Relaxed surfaces of NbMg2N3 (R3c)

Miller indices refer to the conventional cell with roughly a = 5.3 Å, c = 15.8 Å. A slab's termination, or an adsorbate's site, needn't be the most stable one. Unless it was free, the lattice is the bulk crystal's, which may come from another functional.

A (10-14) slab (16 Mg, 24 N and 8 Nb atoms), relaxed in r2SCAN with the first 18 atoms held:
48
Lattice="5.2834 0 0 0 8.0996 0 0 0 25.9334" pbc="T T F"
N 1.765 3.224 10.615
N 3.518 7.274 10.615
N 0.966 0.216 11.525
Mg 0 2.32 11.503
N 4.317 4.266 11.525
Mg 0 6.37 11.503
Nb 2.642 3.602 12.354
Nb 2.642 7.652 12.354
N 3.441 1.36 12.524
N 1.843 5.41 12.524
Mg 0 0.656 13.409
Mg 0 4.705 13.409
N 0.877 2.621 13.625
N 4.407 6.67 13.625
Mg 2.642 1.717 14.513
N 3.608 3.663 14.535
Mg 2.642 5.767 14.513
N 1.675 7.713 14.535
Mg 0.103 1.711 7.437
Mg 5.18 5.761 7.437
N 0.677 3.718 7.555
N 4.606 7.768 7.555
Mg 2.431 3.078 8.451
Mg 2.852 7.128 8.451
N 1.729 0.867 8.562
N 3.554 4.917 8.562
Nb 5.045 3.919 9.272
Nb 0.238 7.969 9.272
N 4.451 2.055 9.455
N 0.833 6.105 9.455
Mg 2.722 1.29 10.359
Mg 2.562 5.34 10.359
Nb 5.186 2.777 15.324
Nb 0.097 6.827 15.324
N 4.474 0.904 15.535
N 0.809 4.954 15.535
Mg 2.644 0.122 16.41
Mg 2.639 4.171 16.41
N 1.714 2.124 16.718
N 3.569 6.173 16.718
N 4.32 3.099 17.489
N 0.963 7.148 17.489
Mg 5.179 0.885 17.596
Mg 0.104 4.935 17.596
Nb 2.783 2.418 18.313
Nb 2.501 6.468 18.313
N 3.259 0.489 18.598
N 2.025 4.539 18.598

A (11-20) slab (16 Mg, 24 N and 8 Nb atoms), relaxed in r2SCAN with the first 20 atoms held:
48
Lattice="6.1392 0 0 1.5922 7.9416 0 0 0 24.6375" pbc="T T F"
N 0.394 1.923 10.199
Nb 0.205 0.117 10.998
Mg 2.457 1.407 10.998
Mg 4.654 2.664 10.998
Nb 1.001 4.088 10.998
Mg 3.253 5.378 10.998
Mg 5.45 6.635 10.998
N 1.19 5.894 11.797
N 2.632 3.376 11.875
N 4.218 0.606 11.964
N 1.148 0.606 12.673
N 5.702 3.376 12.763
N 4.26 5.894 12.841
Nb 3.275 0.117 13.64
Mg 5.527 1.407 13.64
Mg 1.584 2.664 13.64
Nb 4.071 4.088 13.64
Mg 6.323 5.378 13.64
Mg 2.38 6.635 13.64
N 3.464 1.923 14.438
N 1.271 0.613 7.67
N 5.695 3.355 7.656
N 4.19 5.946 7.806
Mg 5.45 1.285 8.355
Mg 1.463 2.617 8.379
Nb 4.143 3.913 8.449
Mg 2.257 6.536 8.412
Nb 4.418 7.84 8.361
Mg 6.161 5.379 8.458
N 3.462 2.007 9.007
N 6.577 7.326 9.11
N 1.839 4.568 9.245
N 5.024 4.554 10.132
N 3.498 7.349 10.176
N 1.954 4.554 14.506
N 6.567 7.349 14.461
N 4.909 4.568 15.393
N 3.508 7.326 15.528
N 6.531 2.007 15.63
Nb 1.073 3.913 16.189
Mg 3.092 5.379 16.179
Mg 5.327 6.536 16.226
Mg 2.38 1.285 16.282
Mg 4.533 2.617 16.258
Nb 7.488 7.84 16.276
N 7.26 5.946 16.832
N 4.34 0.613 16.967
N 2.625 3.355 16.982

A (11-23) slab (20 Mg, 30 N and 10 Nb atoms), relaxed in r2SCAN with the first 23 atoms held:
60
Lattice="6.1392 0 0 2.2735 8.8642 0 0 0 26.5334" pbc="T T F"
N 6.533 4.576 11.576
N 5.702 1.633 11.725
N 7.288 7.678 11.656
Mg 4.654 3.53 11.88
Mg 5.527 6.455 11.939
Nb 4.071 0.531 11.97
N 3.464 5.51 12.043
N 4.218 8.312 11.974
N 2.632 2.428 12.123
Mg 1.584 5.892 13.063
Mg 2.457 8.817 13.122
Nb 1.001 2.892 13.153
N 4.26 0.436 13.942
N 5.014 3.537 14.023
N 5.702 6.357 14.092
Mg 4.654 8.254 14.247
Mg 3.253 2.315 14.306
N 1.945 4.171 14.34
Nb 4.071 5.254 14.336
N 1.19 1.369 14.41
N 2.632 7.151 14.49
Mg 5.45 1.751 15.43
Mg 6.323 4.677 15.489
N 4.287 1.84 7.292
Mg 6.056 1.507 8.29
Mg 3.678 5.325 8.605
Mg 4.562 8.214 8.616
Nb 3.343 2.247 8.771
N 1.29 2.926 9.057
N 5.308 6.398 9.088
Mg 7.004 7.665 9.348
N 2.753 8.575 9.284
N 1.943 5.757 9.505
Nb 6.381 4.629 9.616
N 4.364 3.701 9.657
N 3.461 0.577 9.787
Mg 1.363 1.191 10.697
Mg 2.479 4.142 10.848
Nb 2.965 7.167 10.923
Nb 7.155 7.617 15.568
N 4.189 5.104 16.232
N 5.079 8.292 16.324
N 3.506 2.224 16.518
Mg 2.435 4.033 16.549
N 5.825 0.001 16.747
Nb 1.804 1.04 16.7
N 7.421 6.045 16.726
Mg 3.456 6.964 16.686
N 6.54 3.092 16.906
Mg 4.024 0.594 17.924
Nb 4.897 3.342 17.972
N 1.975 0.919 18.585
Nb 7.383 5.622 18.645
N 2.576 4.22 18.772
Mg 1.215 2.716 19.05
Mg 0.258 0.056 19.086
N 5.228 1.857 19.07
N 5.612 4.885 19.186
N 2.322 6.986 19.445
Mg 3.824 5.605 19.689

A (01-12) slab (12 Mg, 18 N and 6 Nb atoms), relaxed in r2SCAN with the first 14 atoms held:
36
Lattice="5.2834 0 0 0 6.1392 0 0 0 26.6923" pbc="T T F"
Mg 0 0.107 11.361
Mg 2.642 3.176 11.361
N 1.765 1.155 12.072
N 0.877 4.224 12.072
Nb 0 2.593 12.785
Nb 2.642 5.663 12.785
N 4.317 0.467 13.273
N 3.608 3.537 13.273
Mg 2.642 1.776 14.074
Mg 0 4.845 14.074
N 0.799 2.782 14.591
N 1.843 5.852 14.591
Mg 0 0.903 15.332
Mg 2.642 3.972 15.332
Mg 5.233 5.281 7.532
N 3.872 0.496 8.048
N 4.415 3.585 8.087
Nb 5.072 1.773 8.73
Nb 2.767 4.536 8.923
N 1.185 5.896 8.997
N 1.759 2.937 9.341
Mg 2.599 1.007 9.859
Mg 0.11 4.024 10.098
N 4.485 1.976 10.553
N 3.519 5.034 10.621
N 4.408 5.082 16.027
N 3.608 2.082 16.055
Nb 5.1 3.335 16.622
Nb 2.65 0.09 17.092
N 1.714 4.455 17.213
N 1.078 1.28 17.462
Mg 2.642 2.782 17.93
Mg 0.014 5.44 18.093
N 4.559 3.514 18.463
N 3.654 0.426 18.635
Mg 5.08 1.749 19.008
